Relaxed structures: Pnnm CrB4(100) on P63/mmc SrAgP(10-12)

6 cells of CrB4(100) on 2 of SrAgP(10-12), with [001] along [1-210]; the film is strained by +3.0% and +2.9% in the plane and −1.1% along its normal. The learned potential PET-MAD placed the film on the substrate, for up to three pairs of terminations. DFT then relaxed up to 6 Å on each side of the interface, with the rest of the substrate held and the rest of the film rigid, and the same atoms of each slab alone.

The interface (32 Ag, 120 B, 30 Cr, 32 P and 32 Sr atoms), relaxed in r2SCAN+rVV10:
246
Lattice="8.7879 0 0 0 11.2251 0 0 0 46.08" pbc="T T F"
Ag 2.199 1.333 6.653
Ag 6.593 1.333 6.653
P 0.003 6.691 6.676
P 4.397 6.691 6.676
Sr 2.199 4.588 6.822
Sr 6.593 4.588 6.822
Sr 4.393 9.913 7.067
Sr 8.787 9.913 7.067
P 0.003 1.975 7.301
P 4.397 1.975 7.301
Ag 2.2 7.655 7.305
Ag 6.594 7.655 7.305
Ag 0.002 3.762 9.17
Ag 4.396 3.762 9.17
P 2.199 9.411 9.253
P 6.593 9.411 9.253
Sr 0 6.971 9.723
Sr 4.394 6.971 9.723
Sr 2.196 1.386 9.788
Sr 6.59 1.386 9.788
P 2.198 4.546 10.2
P 6.592 4.546 10.2
Ag 0.003 10.215 10.231
Ag 4.397 10.215 10.231
P 0 0.702 12.057
P 4.394 0.702 12.057
Ag 2.197 6.314 12.057
Ag 6.591 6.314 12.057
Sr 0 3.938 12.523
Sr 4.394 3.938 12.523
Sr 2.197 9.55 12.523
Sr 6.591 9.55 12.523
Ag 2.197 1.562 12.989
Ag 6.591 1.562 12.989
P 0 7.174 12.989
P 4.394 7.174 12.989
P 2.197 3.282 14.854
P 6.591 3.282 14.854
Ag 0 8.894 14.854
Ag 4.394 8.894 14.854
Sr 0 0.905 15.32
Sr 4.394 0.905 15.32
Sr 2.197 6.518 15.32
Sr 6.591 6.518 15.32
Ag 0 4.142 15.787
Ag 4.394 4.142 15.787
P 2.197 9.754 15.787
P 6.591 9.754 15.787
Ag 2.197 0.249 17.651
Ag 6.591 0.249 17.651
P 0 5.861 17.651
P 4.394 5.861 17.651
Sr 2.197 3.485 18.118
Sr 6.591 3.485 18.118
Sr 0 9.098 18.118
Sr 4.394 9.098 18.118
P 0 1.109 18.584
P 4.394 1.109 18.584
Ag 2.197 6.721 18.584
Ag 6.591 6.721 18.584
Ag 0 2.829 20.448
Ag 4.394 2.829 20.448
P 2.197 8.441 20.448
P 6.591 8.441 20.448
Sr 2.197 0.453 20.915
Sr 6.591 0.453 20.915
Sr 0 6.065 20.915
Sr 4.394 6.065 20.915
P 2.197 3.689 21.381
P 6.591 3.689 21.381
Ag 0 9.302 21.381
Ag 4.394 9.302 21.381
Ag 2.2 5.383 23.29
P 0.039 10.974 23.276
P 4.361 10.975 23.275
Ag 6.593 5.313 23.353
Sr 0.063 2.963 23.612
Sr 4.337 2.963 23.611
Sr 2.199 8.628 23.702
Sr 6.592 8.59 23.727
Ag 6.595 0.549 24.09
P 0.04 6.251 24.22
P 4.36 6.254 24.22
Ag 2.2 0.575 24.367
P 6.595 2.592 25.47
P 2.201 2.499 26.027
Ag 0.165 7.839 26.122
Ag 4.224 7.838 26.128
Sr 6.592 5.726 26.574
Sr 4.579 0.022 26.695
Sr 8.615 0.02 26.699
Ag 4.652 3.349 26.765
Ag 8.538 3.353 26.767
Sr 2.201 5.373 26.758
P 6.598 8.941 26.923
P 2.204 9.4 27.113
B 2.21 2.192 28.035
B 2.21 7.794 28.202
B 5.237 7.934 28.239
B 7.974 7.936 28.243
B 5.139 2.178 28.558
B 8.07 2.176 28.56
B 0.695 7.099 28.733
B 3.727 7.099 28.731
B 6.604 1.387 28.819
B 0.835 1.471 28.848
B 3.586 1.472 28.847
B 6.605 7.087 28.905
Cr 0.727 3.514 29.341
Cr 3.694 3.516 29.342
Cr 6.605 3.493 29.316
Cr 0.802 9.13 29.287
Cr 3.619 9.13 29.287
Cr 6.604 9.16 29.327
B 0.762 0.124 30.092
B 3.659 0.124 30.091
B 6.604 0.101 30.111
B 0.731 5.736 30.05
B 3.691 5.736 30.051
B 6.605 5.752 30.097
B 2.211 4.705 30.446
B 0.727 7.471 30.449
B 3.695 7.471 30.448
B 6.605 1.844 30.516
B 0.754 1.866 30.519
B 3.667 1.866 30.518
B 5.146 4.699 30.496
B 8.064 4.699 30.497
B 6.604 7.521 30.549
B 2.211 10.293 30.517
B 5.115 10.307 30.483
B 8.094 10.307 30.483
B 2.211 2.949 30.93
B 5.132 2.939 30.927
B 8.077 2.939 30.928
B 2.211 8.523 30.87
B 5.123 8.557 30.913
B 8.086 8.557 30.913
Cr 2.211 0.806 31.718
Cr 5.136 0.811 31.715
Cr 8.074 0.811 31.715
Cr 2.211 6.427 31.69
Cr 5.14 6.428 31.709
Cr 8.07 6.428 31.709
B 2.211 4.355 32.403
B 5.141 4.357 32.414
B 8.068 4.357 32.414
B 2.211 9.972 32.419
B 5.131 9.961 32.409
B 8.079 9.961 32.409
B 2.211 2.622 32.735
B 5.143 2.615 32.744
B 8.067 2.615 32.744
B 2.211 8.225 32.713
B 5.135 8.229 32.737
B 8.075 8.229 32.738
B 0.75 5.409 32.929
B 3.672 5.409 32.929
B 6.605 5.409 32.939
B 0.748 11.021 32.95
B 3.674 11.021 32.95
B 6.605 11.016 32.939
B 0.746 1.553 33.232
B 3.676 1.553 33.232
B 6.605 1.553 33.232
B 0.746 7.166 33.232
B 3.676 7.166 33.232
B 6.605 7.166 33.232
Cr 0.746 3.616 34.008
Cr 3.675 3.616 34.008
Cr 6.604 3.616 34.008
Cr 0.746 9.229 34.008
Cr 3.675 9.229 34.008
Cr 6.604 9.229 34.008
B 0.746 0.07 34.787
B 3.675 0.07 34.787
B 6.605 0.07 34.787
B 0.746 5.683 34.787
B 3.675 5.683 34.787
B 6.605 5.683 34.787
B 0.748 1.834 35.054
B 3.677 1.834 35.054
B 6.606 1.834 35.054
B 0.748 7.447 35.054
B 3.677 7.447 35.054
B 6.606 7.447 35.054
B 2.212 4.621 35.272
B 5.141 4.621 35.272
B 8.07 4.621 35.272
B 2.212 10.234 35.272
B 5.141 10.234 35.272
B 8.07 10.234 35.272
B 2.212 2.881 35.59
B 5.142 2.881 35.59
B 8.071 2.881 35.59
B 2.212 8.493 35.59
B 5.142 8.493 35.59
B 8.071 8.493 35.59
Cr 2.21 0.813 36.272
Cr 5.139 0.813 36.272
Cr 8.069 0.813 36.272
Cr 2.21 6.426 36.272
Cr 5.139 6.426 36.272
Cr 8.069 6.426 36.272
B 2.213 4.308 37.088
B 5.142 4.308 37.088
B 8.071 4.308 37.088
B 2.213 9.921 37.088
B 5.142 9.921 37.088
B 8.071 9.921 37.088
B 2.21 2.518 37.519
B 5.139 2.518 37.519
B 8.069 2.518 37.519
B 0.75 5.393 37.51
B 3.679 5.393 37.51
B 6.608 5.393 37.51
B 2.21 8.131 37.519
B 5.139 8.131 37.519
B 8.069 8.131 37.519
B 0.75 11.006 37.51
B 3.679 11.006 37.51
B 6.608 11.006 37.51
B 0.745 1.513 37.955
B 3.675 1.513 37.955
B 6.604 1.513 37.955
B 0.745 7.126 37.955
B 3.675 7.126 37.955
B 6.604 7.126 37.955
Cr 0.746 3.691 38.682
Cr 3.675 3.691 38.682
Cr 6.604 3.691 38.682
Cr 0.746 9.304 38.682
Cr 3.675 9.304 38.682
Cr 6.604 9.304 38.682
B 0.744 0.181 39.23
B 3.674 0.181 39.23
B 6.603 0.181 39.23
B 0.744 5.794 39.23
B 3.674 5.794 39.23
B 6.603 5.794 39.23
B 2.209 4.979 39.462
B 5.138 4.979 39.462
B 8.067 4.979 39.462
B 2.209 10.591 39.462
B 5.138 10.591 39.462
B 8.067 10.591 39.462

The strained slab of Pnnm CrB4(100) alone (120 B and 30 Cr atoms), relaxed in r2SCAN+rVV10:
150
Lattice="8.7879 0 0 0 11.2251 0 0 0 24" pbc="T T F"
B 2.218 2.211 6.548
B 5.147 2.211 6.548
B 8.076 2.211 6.548
B 2.218 7.823 6.548
B 5.148 7.823 6.548
B 8.077 7.824 6.548
B 0.753 1.439 6.766
B 3.682 1.439 6.766
B 6.612 1.439 6.766
B 0.754 7.051 6.766
B 3.683 7.051 6.766
B 6.612 7.051 6.766
Cr 0.753 3.502 7.329
Cr 3.682 3.502 7.329
Cr 6.612 3.502 7.329
Cr 0.754 9.115 7.329
Cr 3.683 9.115 7.329
Cr 6.612 9.115 7.329
B 0.754 0.091 8.089
B 3.683 0.091 8.089
B 6.612 0.091 8.089
B 0.753 5.704 8.089
B 3.683 5.704 8.089
B 6.612 5.704 8.089
B 0.753 1.832 8.502
B 3.682 1.832 8.502
B 6.612 1.832 8.502
B 2.218 4.695 8.488
B 5.147 4.695 8.488
B 8.076 4.695 8.488
B 0.753 7.444 8.502
B 3.683 7.444 8.502
B 6.612 7.444 8.502
B 2.218 10.308 8.488
B 5.147 10.308 8.488
B 8.077 10.308 8.488
B 2.218 2.933 8.916
B 5.147 2.933 8.916
B 8.076 2.933 8.916
B 2.218 8.545 8.916
B 5.147 8.545 8.916
B 8.077 8.545 8.916
Cr 2.218 0.809 9.693
Cr 5.147 0.809 9.693
Cr 8.076 0.809 9.693
Cr 2.218 6.422 9.693
Cr 5.147 6.422 9.693
Cr 8.077 6.422 9.693
B 2.218 4.35 10.417
B 5.147 4.35 10.417
B 8.077 4.35 10.417
B 2.218 9.963 10.417
B 5.147 9.963 10.417
B 8.076 9.963 10.417
B 2.218 2.611 10.734
B 5.147 2.611 10.734
B 8.077 2.611 10.734
B 2.218 8.223 10.734
B 5.147 8.223 10.734
B 8.077 8.223 10.734
B 0.753 5.406 10.945
B 3.683 5.406 10.945
B 6.612 5.406 10.945
B 0.753 11.019 10.945
B 3.683 11.019 10.945
B 6.612 11.019 10.945
B 0.753 1.548 11.225
B 3.683 1.548 11.225
B 6.612 1.548 11.225
B 0.753 7.161 11.225
B 3.683 7.161 11.225
B 6.612 7.161 11.225
Cr 0.753 3.612 12.001
Cr 3.682 3.612 12.001
Cr 6.612 3.612 12.001
Cr 0.753 9.224 12.001
Cr 3.682 9.224 12.001
Cr 6.612 9.224 12.001
B 0.753 0.065 12.78
B 3.682 0.065 12.78
B 6.612 0.065 12.78
B 0.753 5.678 12.78
B 3.682 5.678 12.78
B 6.612 5.678 12.78
B 0.755 1.829 13.047
B 3.684 1.829 13.047
B 6.614 1.829 13.047
B 0.755 7.442 13.047
B 3.684 7.442 13.047
B 6.614 7.442 13.047
B 2.219 4.616 13.265
B 5.148 4.616 13.265
B 8.078 4.616 13.265
B 2.219 10.229 13.265
B 5.148 10.229 13.265
B 8.078 10.229 13.265
B 2.219 2.876 13.583
B 5.149 2.876 13.583
B 8.078 2.876 13.583
B 2.219 8.489 13.583
B 5.149 8.489 13.583
B 8.078 8.489 13.583
Cr 2.217 0.808 14.265
Cr 5.146 0.808 14.265
Cr 8.076 0.808 14.265
Cr 2.217 6.421 14.265
Cr 5.146 6.421 14.265
Cr 8.076 6.421 14.265
B 2.22 4.303 15.081
B 5.149 4.303 15.081
B 8.078 4.303 15.081
B 2.22 9.916 15.081
B 5.149 9.916 15.081
B 8.078 9.916 15.081
B 2.217 2.514 15.512
B 5.146 2.514 15.512
B 8.076 2.514 15.512
B 0.757 5.388 15.503
B 3.686 5.388 15.503
B 6.615 5.388 15.503
B 2.217 8.126 15.512
B 5.146 8.126 15.512
B 8.076 8.126 15.512
B 0.757 11.001 15.503
B 3.686 11.001 15.503
B 6.615 11.001 15.503
B 0.752 1.508 15.948
B 3.682 1.508 15.948
B 6.611 1.508 15.948
B 0.752 7.121 15.948
B 3.682 7.121 15.948
B 6.611 7.121 15.948
Cr 0.753 3.687 16.675
Cr 3.682 3.687 16.675
Cr 6.612 3.687 16.675
Cr 0.753 9.299 16.675
Cr 3.682 9.299 16.675
Cr 6.612 9.299 16.675
B 0.751 0.176 17.223
B 3.681 0.176 17.223
B 6.61 0.176 17.223
B 0.751 5.789 17.223
B 3.681 5.789 17.223
B 6.61 5.789 17.223
B 2.216 4.974 17.455
B 5.145 4.974 17.455
B 8.074 4.974 17.455
B 2.216 10.586 17.455
B 5.145 10.586 17.455
B 8.074 10.586 17.455
